Relaxed structures from a DFT study of Bi on As's site at the Ga core of the 90° Shockley partial in GaAs (F-43m)

They can include metastable forms and reference structures, such as a clean host or a free molecule. Learned potentials proposed many of the starting structures, and made any amorphous part.

The defect in the perfect supercell (As287BiGa288, charge +2), relaxed in r2SCAN:
576
Lattice="20.8284 -19.6372 0 20.8284 19.6372 0 0 0 16.0337" pbc="T T T"
As 20.833 -17.177 0
Ga 23.146 -16.363 0.001
As 16.2 -13.904 0
As 23.143 -13.907 0
Ga 18.515 -13.089 0.001
Ga 25.456 -13.093 0.001
As 11.571 -10.634 -0.001
As 18.513 -10.633 0
As 25.453 -10.636 0.001
Ga 13.884 -9.818 0
Ga 20.827 -9.818 0.001
Ga 27.766 -9.822 0.002
As 13.885 -7.362 -0.001
As 20.826 -7.362 -0.001
As 27.766 -7.364 0.001
Ga 30.081 -6.551 0.007
Ga 9.257 -6.546 0
Ga 16.198 -6.546 0
Ga 23.139 -6.546 0
As 9.259 -4.09 -0.001
As 16.198 -4.09 -0.001
As 23.136 -4.089 -0.001
As 30.035 -4.088 0.027
As 37.081 -4.088 0.026
Ga 4.634 -3.272 0
Ga 11.572 -3.274 0
Ga 18.511 -3.274 0
Ga 25.448 -3.272 0
As 4.632 -0.816 0
As 11.573 -0.818 0
As 18.514 -0.818 -0.001
As 25.453 -0.816 -0.001
As 32.384 -0.774 0.023
As 39.353 -0.812 0
Ga 0.008 0.004 0.002
Ga 6.945 -0.001 0.001
Ga 13.886 -0.002 0
Ga 20.826 0 0
Ga 27.765 0.003 0.004
Ga 34.718 0.001 0.006
As 6.944 2.454 0
As 13.887 2.454 0
As 20.828 2.456 -0.001
As 27.768 2.459 -0.001
As 34.714 2.46 0
Ga 9.258 3.268 0.001
Ga 16.201 3.268 0
Ga 23.141 3.274 0
Ga 30.08 3.279 -0.001
Ga 37.03 3.278 0.001
As 9.256 5.724 0.001
As 16.203 5.723 0
As 23.142 5.73 -0.001
Ga 11.571 6.537 0.003
Ga 18.515 6.544 0.001
Ga 25.455 6.547 0
Ga 32.398 6.547 0
As 11.571 8.993 0.001
As 18.517 9 0
As 25.457 9.003 -0.001
Ga 13.897 9.779 0.02
Ga 20.83 9.819 0
Ga 27.77 9.821 0
As 13.903 12.227 0.027
As 20.832 12.275 0
As 27.772 12.276 -0.001
Ga 23.146 13.093 0.001
As 23.151 15.549 0
Ga 18.555 16.366 0.02
Ga 32.307 -3.215 0.151
Ga 19.673 -16.363 2.004
As 19.671 -13.907 2.004
As 26.615 -13.909 2.004
Ga 15.042 -13.088 2.005
Ga 21.985 -13.092 2.005
As 15.042 -10.633 2.004
As 21.983 -10.636 2.004
As 28.927 -10.637 2.004
Ga 10.413 -9.818 2.004
Ga 17.355 -9.818 2.005
Ga 24.295 -9.82 2.006
As 10.414 -7.362 2.003
As 17.355 -7.362 2.003
As 24.294 -7.364 2.005
As 31.24 -7.366 2.007
Ga 33.552 -6.551 2.007
Ga 12.727 -6.546 2.004
Ga 19.668 -6.546 2.004
Ga 26.606 -6.547 2.007
As 5.79 -4.088 2.004
As 12.729 -4.09 2.003
As 19.667 -4.09 2.003
As 26.583 -4.091 2.015
As 33.557 -4.089 2.049
Ga 8.103 -3.273 2.005
Ga 15.041 -3.274 2.004
Ga 21.979 -3.272 2.004
Ga 28.886 -3.272 2.025
Ga 35.874 -3.266 2.005
As 1.164 -0.815 2.005
As 8.102 -0.817 2.004
As 15.043 -0.818 2.003
As 21.982 -0.817 2.003
As 28.921 -0.812 2.008
As 35.875 -0.812 2.007
Ga 3.477 0.002 2.006
Ga 10.416 -0.002 2.005
Ga 17.356 -0.002 2.004
Ga 24.295 0.001 2.005
Ga 31.227 0.034 2.022
Ga 38.192 0.002 2.004
As 3.475 2.457 2.005
As 10.416 2.453 2.005
As 17.358 2.453 2.003
As 24.298 2.457 2.003
As 31.234 2.483 2.012
As 38.187 2.458 2.004
Ga 5.788 3.272 2.005
Ga 12.729 3.268 2.006
Ga 19.67 3.272 2.004
Ga 26.61 3.276 2.004
Ga 33.556 3.278 2.006
As 12.73 5.723 2.006
As 19.672 5.728 2.004
As 26.612 5.731 2.003
As 33.556 5.734 2.004
Ga 8.1 6.543 2.005
Ga 15.048 6.526 2.011
Ga 21.985 6.546 2.004
Ga 28.925 6.55 2.003
As 15.054 8.978 2.019
As 21.987 9.002 2.003
As 28.927 9.005 2.003
Ga 10.413 9.813 2.005
Ga 17.362 9.815 2.007
Ga 24.3 9.82 2.004
As 17.362 12.273 2.005
As 24.302 12.275 2.004
Ga 19.678 13.09 2.007
Ga 26.615 13.093 2.004
As 19.7 15.546 2.019
Ga 22.006 16.366 2.012
As 20.83 -17.18 4.008
Ga 23.144 -16.364 4.009
As 16.199 -13.907 4.008
As 23.143 -13.908 4.008
Ga 18.513 -13.091 4.009
Ga 25.457 -13.092 4.009
As 11.57 -10.632 4.008
As 18.512 -10.635 4.008
As 25.456 -10.636 4.008
Ga 13.884 -9.817 4.009
Ga 20.825 -9.819 4.009
Ga 27.769 -9.819 4.009
As 13.884 -7.362 4.008
As 20.824 -7.364 4.008
As 27.768 -7.362 4.009
Ga 9.258 -6.545 4.008
Ga 16.198 -6.546 4.008
Ga 23.136 -6.546 4.01
Ga 30.08 -6.544 4.011
As 9.261 -4.09 4.007
As 16.197 -4.09 4.007
As 23.127 -4.09 4.012
As 30.078 -4.087 4.011
As 37.033 -4.089 4.007
Ga 4.638 -3.272 4.012
Ga 11.573 -3.274 4.008
Ga 18.509 -3.274 4.007
Ga 25.435 -3.271 4.017
Ga 32.394 -3.271 4.034
As 4.634 -0.816 4.009
As 11.573 -0.818 4.008
As 18.513 -0.819 4.007
As 25.449 -0.815 4.009
As 32.394 -0.811 4.01
As 39.346 -0.816 4.008
Ga 0.004 0.001 4.009
Ga 6.946 0 4.01
Ga 13.886 -0.003 4.009
Ga 20.825 0 4.008
Ga 27.762 0.005 4.011
Ga 34.709 0.002 4.011
As 6.946 2.456 4.009
As 13.888 2.453 4.009
As 20.827 2.456 4.007
As 27.766 2.461 4.009
As 34.713 2.459 4.008
Ga 9.259 3.272 4.009
Ga 16.202 3.265 4.011
Ga 23.14 3.274 4.007
Ga 30.076 3.289 4.015
Ga 37.028 3.274 4.009
As 9.258 5.728 4.008
As 16.206 5.719 4.013
As 23.142 5.73 4.007
As 30.081 5.742 4.01
Ga 11.572 6.543 4.01
Ga 18.516 6.543 4.009
Ga 25.455 6.548 4.008
Ga 32.397 6.549 4.009
As 11.573 9 4.009
As 18.519 9 4.01
As 25.457 9.004 4.007
Ga 13.887 9.813 4.011
Ga 20.832 9.817 4.01
Ga 27.769 9.822 4.007
As 13.888 12.271 4.009
As 20.834 12.273 4.01
As 27.772 12.277 4.007
Ga 16.202 13.091 4.009
Ga 23.147 13.092 4.01
As 23.157 15.547 4.013
Ga 18.52 16.365 4.01
Ga 19.672 -16.364 6.013
As 19.671 -13.908 6.012
As 26.615 -13.908 6.012
Ga 15.041 -13.09 6.012
Ga 21.985 -13.092 6.013
As 15.041 -10.634 6.012
As 21.984 -10.636 6.012
As 28.928 -10.635 6.012
Ga 10.413 -9.816 6.013
Ga 17.354 -9.819 6.013
Ga 24.297 -9.819 6.013
As 10.415 -7.361 6.012
As 17.354 -7.363 6.012
As 24.296 -7.363 6.012
As 31.242 -7.362 6.012
Ga 12.728 -6.545 6.013
Ga 19.667 -6.547 6.013
Ga 26.608 -6.545 6.013
Ga 33.557 -6.549 6.013
As 5.796 -4.089 6.012
As 12.729 -4.09 6.012
As 19.66 -4.091 6.012
As 26.604 -4.088 6.012
As 33.562 -4.092 6.012
Ga 8.107 -3.273 6.013
Ga 15.042 -3.274 6.013
Ga 21.969 -3.272 6.013
Ga 28.917 -3.272 6.013
Ga 35.875 -3.272 6.013
As 1.161 -0.816 6.012
As 8.104 -0.817 6.012
As 15.043 -0.819 6.012
As 21.98 -0.816 6.012
As 28.923 -0.814 6.011
As 35.871 -0.816 6.011
Ga 3.475 0.001 6.013
Ga 10.417 -0.001 6.013
Ga 17.357 -0.005 6.013
Ga 24.291 0.004 6.013
Ga 31.236 0.008 6.012
Ga 38.186 0.001 6.013
As 17.36 2.45 6.012
As 3.474 2.457 6.012
As 10.417 2.455 6.012
As 24.295 2.459 6.012
As 31.238 2.464 6.011
As 38.186 2.457 6.012
Ga 5.787 3.273 6.013
Ga 12.73 3.271 6.013
Ga 19.672 3.271 6.013
Ga 26.607 3.278 6.012
Ga 33.553 3.276 6.012
As 12.731 5.727 6.012
As 19.674 5.728 6.012
As 26.611 5.734 6.011
As 33.555 5.732 6.012
Ga 8.1 6.545 6.013
Ga 15.044 6.541 6.013
Ga 21.987 6.545 6.013
Ga 28.922 6.558 6.012
As 15.046 8.998 6.013
As 21.989 9.001 6.012
As 28.926 9.011 6.011
Ga 10.413 9.818 6.013
Ga 17.359 9.818 6.013
Ga 24.302 9.819 6.013
As 17.36 12.274 6.012
As 24.304 12.274 6.012
Ga 19.674 13.092 6.013
Ga 26.617 13.092 6.013
As 19.677 15.548 6.012
Ga 21.991 16.366 6.013
As 20.83 -17.18 8.016
Ga 23.144 -16.364 8.017
As 16.199 -13.907 8.016
As 23.143 -13.908 8.016
Ga 18.513 -13.091 8.016
Ga 25.457 -13.092 8.017
As 11.57 -10.632 8.016
As 18.512 -10.635 8.016
As 25.456 -10.635 8.016
Ga 13.884 -9.817 8.016
Ga 20.825 -9.819 8.016
Ga 27.769 -9.819 8.017
As 13.885 -7.362 8.016
As 20.824 -7.363 8.016
As 27.768 -7.362 8.016
Ga 9.258 -6.545 8.018
Ga 16.198 -6.546 8.017
Ga 23.137 -6.546 8.016
Ga 30.08 -6.543 8.015
As 9.261 -4.09 8.017
As 16.197 -4.09 8.017
As 23.127 -4.09 8.012
As 30.078 -4.086 8.013
As 37.033 -4.089 8.017
Ga 4.638 -3.271 8.014
Ga 11.573 -3.274 8.018
Ga 18.509 -3.274 8.019
Ga 25.435 -3.271 8.009
Ga 32.394 -3.27 7.992
As 4.634 -0.816 8.015
As 11.573 -0.818 8.016
As 18.513 -0.819 8.017
As 25.449 -0.814 8.014
As 32.394 -0.811 8.012
As 39.346 -0.816 8.015
Ga 0.004 0.001 8.017
Ga 6.946 0 8.017
Ga 13.886 -0.002 8.017
Ga 20.825 0 8.018
Ga 27.762 0.005 8.014
Ga 34.709 0.003 8.013
As 6.946 2.456 8.016
As 13.888 2.453 8.016
As 20.828 2.456 8.017
As 27.766 2.462 8.014
As 34.713 2.459 8.015
Ga 9.259 3.272 8.017
Ga 16.202 3.265 8.015
Ga 23.14 3.274 8.018
Ga 30.075 3.291 8.008
Ga 37.027 3.274 8.016
As 9.259 5.728 8.016
As 16.206 5.72 8.012
As 23.142 5.73 8.017
As 30.08 5.743 8.012
Ga 11.572 6.543 8.017
Ga 18.516 6.544 8.017
Ga 25.455 6.548 8.017
Ga 32.397 6.55 8.016
As 11.573 9 8.016
As 18.519 9 8.015
As 25.457 9.004 8.017
Ga 13.887 9.814 8.016
Ga 20.832 9.818 8.016
Ga 27.77 9.822 8.018
As 13.888 12.272 8.017
As 20.834 12.273 8.014
As 27.773 12.277 8.017
Ga 16.202 13.091 8.017
Ga 23.147 13.092 8.016
As 23.157 15.547 8.011
Ga 18.52 16.365 8.016
Ga 19.673 -16.363 10.021
As 19.671 -13.907 10.02
As 26.615 -13.908 10.02
Ga 15.042 -13.088 10.02
Ga 21.985 -13.091 10.021
As 15.042 -10.633 10.02
As 21.983 -10.636 10.02
As 28.927 -10.636 10.02
Ga 10.413 -9.818 10.021
Ga 17.355 -9.817 10.021
Ga 24.296 -9.82 10.02
As 10.414 -7.362 10.021
As 17.355 -7.362 10.02
As 24.294 -7.364 10.02
As 31.24 -7.365 10.017
Ga 33.551 -6.55 10.019
Ga 12.727 -6.546 10.021
Ga 19.669 -6.546 10.021
Ga 26.606 -6.547 10.019
As 5.79 -4.088 10.02
As 12.729 -4.09 10.021
As 19.667 -4.09 10.021
As 26.583 -4.091 10.009
As 33.557 -4.088 9.975
Ga 8.103 -3.273 10.021
Ga 15.041 -3.274 10.022
Ga 21.979 -3.272 10.022
Ga 28.886 -3.271 10.001
Ga 35.874 -3.265 10.02
As 1.165 -0.815 10.018
As 8.103 -0.817 10.02
As 15.043 -0.818 10.021
As 21.983 -0.816 10.02
As 28.921 -0.812 10.014
As 35.875 -0.811 10.015
Ga 3.477 0.002 10.02
Ga 10.416 -0.002 10.021
Ga 17.356 -0.002 10.022
Ga 24.295 0.001 10.021
Ga 31.227 0.037 10.001
Ga 38.192 0.003 10.021
As 3.475 2.458 10.02
As 10.416 2.454 10.02
As 17.358 2.454 10.021
As 24.298 2.457 10.02
As 31.234 2.485 10.009
As 38.187 2.459 10.02
Ga 5.788 3.273 10.021
Ga 12.729 3.268 10.021
Ga 19.671 3.272 10.021
Ga 26.61 3.276 10.02
Ga 33.555 3.279 10.018
As 12.73 5.724 10.019
As 19.673 5.728 10.02
As 26.613 5.732 10.02
As 33.556 5.734 10.019
Ga 8.1 6.544 10.021
Ga 15.048 6.527 10.016
Ga 21.985 6.546 10.022
Ga 28.925 6.55 10.021
As 15.054 8.98 10.007
As 21.987 9.002 10.021
As 28.927 9.005 10.021
Ga 10.414 9.813 10.021
Ga 17.362 9.816 10.02
Ga 24.3 9.82 10.022
As 17.362 12.274 10.019
As 24.302 12.275 10.021
Ga 19.678 13.09 10.019
Ga 26.615 13.093 10.022
As 19.7 15.547 10.005
Ga 22.006 16.367 10.014
Ga 32.307 -3.212 11.876
As 20.833 -17.177 12.024
Ga 23.147 -16.363 12.024
As 16.2 -13.903 12.023
As 23.143 -13.907 12.024
Ga 18.515 -13.089 12.024
Ga 25.457 -13.092 12.025
As 11.571 -10.634 12.025
As 18.513 -10.633 12.024
As 25.454 -10.636 12.024
Ga 13.884 -9.818 12.025
Ga 20.827 -9.818 12.025
Ga 27.767 -9.821 12.024
As 13.885 -7.362 12.025
As 20.826 -7.362 12.024
As 27.767 -7.363 12.024
Ga 30.082 -6.55 12.02
Ga 9.257 -6.545 12.026
Ga 16.198 -6.546 12.025
Ga 23.139 -6.545 12.025
As 9.259 -4.089 12.025
As 16.198 -4.09 12.025
As 23.136 -4.089 12.025
As 30.035 -4.088 11.997
As 37.081 -4.088 11.997
Ga 4.634 -3.272 12.026
Ga 11.572 -3.274 12.026
Ga 18.511 -3.274 12.026
Ga 25.448 -3.272 12.026
As 4.632 -0.816 12.024
As 11.573 -0.817 12.025
As 18.514 -0.818 12.025
As 25.453 -0.816 12.024
As 32.383 -0.771 11.997
As 39.353 -0.812 12.024
Ga 0.009 0.004 12.024
Ga 6.945 -0.001 12.025
Ga 13.886 -0.002 12.026
Ga 20.826 0 12.026
Ga 27.765 0.003 12.021
Ga 34.717 0.002 12.018
As 6.944 2.455 12.025
As 13.887 2.454 12.025
As 20.828 2.456 12.025
As 27.768 2.459 12.024
As 34.714 2.46 12.023
Ga 9.258 3.268 12.025
Ga 16.201 3.268 12.026
Ga 23.141 3.274 12.025
Ga 30.08 3.279 12.025
Ga 37.03 3.278 12.024
As 9.257 5.724 12.024
As 16.203 5.724 12.024
As 23.142 5.73 12.025
As 30.083 5.735 12.025
Ga 11.571 6.538 12.024
Ga 18.515 6.544 12.025
Ga 25.455 6.547 12.025
Ga 32.398 6.547 12.025
As 11.571 8.994 12.024
As 18.517 9.001 12.024
As 25.457 9.003 12.025
Ga 13.897 9.781 12.008
Ga 20.83 9.819 12.026
Ga 27.77 9.821 12.026
As 13.903 12.23 11.999
As 20.833 12.275 12.024
As 27.772 12.277 12.025
Ga 16.207 13.088 12.028
Ga 23.146 13.093 12.025
As 23.151 15.549 12.024
Ga 18.555 16.366 12.006
Ga 19.685 -16.349 14.029
As 19.677 -13.896 14.029
As 26.608 -13.916 14.029
Ga 15.042 -13.09 14.029
Ga 21.99 -13.085 14.03
As 28.909 -10.657 14.029
As 15.042 -10.634 14.029
As 21.986 -10.631 14.029
Ga 10.413 -9.818 14.03
Ga 17.355 -9.818 14.03
Ga 24.299 -9.817 14.03
As 10.414 -7.362 14.029
As 17.355 -7.362 14.029
As 24.298 -7.361 14.029
As 31.21 -7.409 14.029
Ga 33.555 -6.742 14.032
Ga 12.727 -6.546 14.03
Ga 19.669 -6.546 14.03
Ga 26.611 -6.545 14.03
As 5.79 -4.089 14.029
As 12.729 -4.09 14.029
As 19.667 -4.09 14.029
As 26.609 -4.088 14.029
Bi 33.56 -4.091 14.028
Ga 8.102 -3.273 14.03
Ga 15.041 -3.274 14.03
Ga 21.979 -3.273 14.03
Ga 28.921 -3.265 14.03
Ga 36.053 -3.212 14.03
As 1.162 -0.816 14.029
As 8.102 -0.817 14.029
As 15.043 -0.818 14.029
As 21.983 -0.817 14.029
As 28.92 -0.811 14.028
As 35.906 -0.771 14.028
Ga 3.475 -0.001 14.03
Ga 10.415 -0.002 14.03
Ga 17.357 -0.002 14.03
Ga 24.296 0.001 14.029
Ga 31.232 0.003 14.028
Ga 38.213 0.036 14.029
As 3.472 2.454 14.029
As 10.416 2.454 14.029
As 17.358 2.453 14.029
As 24.298 2.457 14.029
As 31.24 2.461 14.028
As 38.201 2.484 14.028
Ga 5.784 3.267 14.03
Ga 12.729 3.269 14.03
Ga 19.671 3.272 14.03
Ga 26.611 3.275 14.029
Ga 33.555 3.274 14.029
As 12.73 5.726 14.029
As 19.672 5.728 14.029
As 26.613 5.731 14.029
As 33.556 5.731 14.028
Ga 8.092 6.527 14.03
Ga 15.045 6.537 14.03
Ga 21.985 6.546 14.03
Ga 28.925 6.55 14.029
As 15.046 8.993 14.029
As 21.987 9.002 14.029
As 28.927 9.005 14.029
Ga 10.39 9.78 14.03
Ga 17.358 9.813 14.03
Ga 24.3 9.82 14.03
As 17.364 12.272 14.029
As 24.302 12.276 14.029
Ga 19.678 13.094 14.03
Ga 26.615 13.093 14.03
As 19.683 15.55 14.029
Ga 21.995 16.365 14.03
As 30.083 5.734 16.032
Ga 16.207 13.087 16.032
